Relaxed surfaces of InAlBi2 (I-42d)

Miller indices refer to the conventional cell with roughly a = 6.6 Å, c = 13.3 Å. A slab's termination, or an adsorbate's site, needn't be the most stable one. Unless it was free, the lattice is the bulk crystal's, which may come from another functional.

A (102) slab (8 Al, 16 Bi and 8 In atoms), relaxed in RPBE with the first 16 atoms held:
32
Lattice="6.724 0 0 0 18.973 0 0 0 21.7856" pbc="T T F"
Bi 5.054 2.551 5.715
Bi 5.173 7.117 5.745
Bi 4.971 11.677 5.826
Bi 4.853 16.598 5.802
In 6.372 0.04 6.684
Al 6.366 4.792 6.748
Al 6.38 9.442 6.75
In 6.378 14.178 6.69
In 3.568 2.384 8.319
In 3.527 7.128 8.257
Al 3.557 11.83 8.251
Al 3.59 16.579 8.309
Bi 1.822 9.591 8.485
Bi 2.011 14.208 8.515
Bi 1.705 4.749 8.616
Bi 1.887 18.855 8.647
Bi 5.248 16.686 10.639
Bi 5.063 11.821 10.671
Bi 5.378 2.363 10.767
Bi 5.182 6.98 10.801
Al 0.196 4.745 11.035
In 0.165 9.445 11.028
In 0.204 14.184 10.965
Al 0.227 18.963 10.977
Al 3.019 7.129 12.539
Al 3.001 11.78 12.541
In 3.019 2.392 12.588
In 3.008 16.526 12.601
Bi 1.61 4.893 13.459
Bi 1.809 9.454 13.542
Bi 1.495 18.947 13.483
Bi 1.686 14.019 13.571

A (102) slab with H added as an adsorbate (8 Al, 16 Bi, 1 H and 8 In atoms), relaxed in RPBE with the first 16 atoms held:
33
Lattice="6.724 0 0 0 18.973 0 0 0 21.7856" pbc="T T F"
Bi 5.054 2.551 5.715
Bi 5.173 7.117 5.745
Bi 4.971 11.677 5.826
Bi 4.853 16.598 5.802
In 6.372 0.04 6.684
Al 6.366 4.792 6.748
Al 6.38 9.442 6.75
In 6.378 14.178 6.69
In 3.568 2.384 8.319
In 3.527 7.128 8.257
Al 3.557 11.83 8.251
Al 3.59 16.579 8.309
Bi 1.822 9.591 8.485
Bi 2.011 14.208 8.515
Bi 1.705 4.749 8.616
Bi 1.887 18.855 8.647
Bi 5.251 16.635 10.631
Bi 4.948 11.823 10.715
Bi 5.366 2.372 10.766
Bi 5.181 7.045 10.791
Al 0.183 4.784 11.027
In 0.22 14.083 10.988
Al 0.214 18.94 10.968
In 0.19 9.544 11.057
Al 3.004 7.165 12.53
In 2.995 2.407 12.572
In 2.997 16.506 12.595
Al 3.473 11.801 13.13
Bi 1.595 4.912 13.448
Bi 1.817 9.482 13.524
Bi 1.488 18.949 13.463
Bi 1.696 14.009 13.554
H 4.592 11.814 14.293

A (110) slab with H added as an adsorbate (4 Al, 8 Bi, 1 H and 4 In atoms), relaxed in RPBE with the first 8 atoms held:
17
Lattice="8.209 0 0 -2.7014 7.7518 0 0 0 21.8031" pbc="T T F"
Bi -1.418 6.673 5.69
Bi 4.156 3.06 5.86
In 3.801 0.19 6.685
Al 6.602 4.106 6.755
Al 2.938 3.767 8.293
In -2.562 7.621 8.296
Bi 0.224 2.889 8.468
Bi 2.845 6.588 8.679
Bi 4.188 2.745 10.648
Bi -1.214 6.833 10.847
In -1.176 3.806 11.016
Al 1.52 7.632 10.986
In 2.393 4.079 12.663
Al -2.601 7.744 13.14
Bi 2.836 6.961 13.351
Bi -0.13 2.802 13.598
H -1.849 7.083 14.406
